Relaxed surfaces of BeSi2Co3 (Cmmm)

Miller indices refer to the conventional cell with roughly a = 3.8 Å, b = 11.5 Å, c = 2.7 Å. A slab's termination, or an adsorbate's site, needn't be the most stable one. Unless it was free, the lattice is the bulk crystal's, which may come from another functional.

A (131) slab (6 Be, 18 Co and 12 Si atoms, net moment 5.6 μB), relaxed in r2SCAN:
36
Lattice="4.6713 0 0 0.0283 6.5958 0 0 0 23.6205" pbc="T T F"
Si 3.077 2.226 6.941
Si 4.674 6.546 6.904
Co 2.301 0.011 7.108
Co 0.747 2.158 7.12
Co 3.923 4.357 7.107
Be 1.566 4.342 7.153
Be 4.664 3.263 8.942
Si 3.108 5.433 8.885
Si 1.522 1.115 8.958
Co 3.853 1.061 8.973
Co 2.329 3.266 8.996
Co 0.766 5.487 8.998
Si 1.524 4.32 10.841
Co 2.324 6.551 10.841
Si 4.623 0.007 10.883
Co 0.736 2.162 10.857
Be 3.075 2.157 10.871
Co 3.857 4.371 10.864
Be 1.484 1.05 12.749
Si 4.606 3.2 12.738
Co 3.823 1.045 12.764
Co 2.262 3.251 12.78
Co 0.729 5.431 12.757
Si 3.063 5.482 12.779
Co 0.706 2.146 14.648
Co 3.82 4.316 14.623
Co 2.258 6.536 14.625
Si 3.036 2.092 14.662
Si 1.479 4.369 14.736
Be 4.594 6.54 14.679
Co 3.811 1.049 16.501
Co 2.258 3.196 16.513
Co 0.664 5.446 16.514
Be 3.02 5.461 16.468
Si 1.481 0.981 16.679
Si 4.584 3.256 16.716

A (010) slab (2 Be, 6 Co and 4 Si atoms, net moment 2.8 μB), relaxed in r2SCAN:
12
Lattice="2.7133 0 0 0 3.8026 0 0 0 23.562" pbc="T T F"
Si 0 1.901 7.045
Co 1.357 0 7.087
Be 0 0 8.901
Co 1.357 1.901 8.967
Co 1.357 0 10.848
Si 0 1.901 10.786
Co 1.357 1.901 12.714
Si 0 0 12.776
Co 1.357 0 14.595
Be 0 1.901 14.661
Si 0 0 16.517
Co 1.357 1.901 16.475

A (151) slab (7 Be, 21 Co and 14 Si atoms, net moment 10.3 μB), relaxed in r2SCAN:
42
Lattice="4.6713 0 0 1.6043 7.9383 0 0 0 24.6242" pbc="T T F"
Co 3.776 6.124 7.141
Si 1.453 6.152 7.054
Co 0.775 0.263 7.648
Be 3.096 0.189 7.687
Si 1.505 2.41 7.954
Co 3.821 2.372 8.166
Si 4.639 4.518 8.499
Co 2.293 4.513 8.601
Co 5.427 6.621 9.217
Be 3.073 6.666 9.177
Si 4.61 0.826 9.629
Co 2.272 0.871 9.739
Co 0.739 2.997 10.194
Si 3.062 3.033 10.215
Be 1.556 5.104 10.709
Co 3.882 5.11 10.718
Si 4.643 7.222 11.241
Co 2.313 7.273 11.279
Si 1.483 1.502 11.834
Co 3.83 1.461 11.776
Co 2.279 3.586 12.312
Be 4.615 3.586 12.312
Si 3.075 5.671 12.79
Co 5.399 5.711 12.848
Co 3.849 7.838 13.345
Si 6.191 7.889 13.383
Co 0.676 2.063 13.906
Be 3.002 2.068 13.915
Si 1.496 4.14 14.409
Co 3.819 4.176 14.43
Co 2.286 6.302 14.885
Si 4.619 6.347 14.995
Be 1.485 0.506 15.447
Co 3.802 0.552 15.407
Co 2.265 2.66 16.023
Si 4.59 2.655 16.125
Co 5.408 4.801 16.458
Si 3.053 4.763 16.671
Be 1.462 6.984 16.937
Co 3.783 6.909 16.976
Co 0.782 1.049 17.483
Si 3.105 1.02 17.57

A (111) slab (10 Be, 30 Co and 20 Si atoms, net moment 13.3 μB), relaxed in r2SCAN:
60
Lattice="4.6713 0 0 1.576 11.6185 0 0 0 24.862" pbc="T T F"
Co 3.997 11.51 7.215
Be 6.221 11.502 7.354
Si 4.726 3.786 7.726
Si 3.122 9.495 7.678
Co 2.392 3.718 7.783
Co 5.464 9.485 7.857
Si 1.534 1.643 8.338
Si 4.674 7.376 8.322
Co 3.884 1.65 8.493
Co 2.324 7.511 8.549
Be 1.49 5.387 9.129
Co 3.82 5.411 9.152
Co 2.382 11.193 9.289
Be 4.726 11.154 9.254
Co 0.742 3.311 9.911
Si 3.09 3.365 9.908
Si 1.555 9.158 9.932
Co 3.892 9.112 9.954
Si 4.631 1.202 10.61
Co 2.295 1.255 10.63
Si 3.073 6.997 10.598
Co 5.391 7.041 10.629
Co 2.248 4.969 11.335
Be 4.582 4.969 11.301
Be 3.129 10.767 11.399
Co 5.455 10.772 11.383
Si 1.51 2.935 12.077
Co 3.84 2.881 12.071
Co 2.314 8.679 12.081
Si 4.653 8.745 12.092
Co 0.747 0.829 12.791
Si 3.077 0.775 12.785
Si 1.509 6.583 12.77
Co 3.848 6.65 12.781
Co 0.707 4.557 13.479
Be 3.034 4.561 13.463
Co 3.914 10.36 13.527
Be 1.58 10.36 13.561
Co 2.291 2.455 14.232
Co 5.443 8.287 14.233
Si 4.626 2.508 14.252
Si 3.089 8.332 14.264
Co 2.27 6.217 14.908
Si 4.607 6.17 14.93
Si 1.497 0.345 14.954
Co 3.845 0.399 14.951
Co 3.781 4.136 15.573
Be 1.437 4.174 15.608
Co 2.342 9.918 15.71
Be 4.673 9.941 15.733
Co 3.839 7.817 16.313
Co 0.703 2.06 16.369
Si 3.052 2.067 16.524
Si 1.488 7.953 16.54
Co 5.37 5.844 17.005
Si 6.108 11.543 17.136
Co 3.77 11.611 17.079
Si 3.041 5.834 17.184
Be 4.613 3.827 17.508
Co 2.165 3.818 17.647
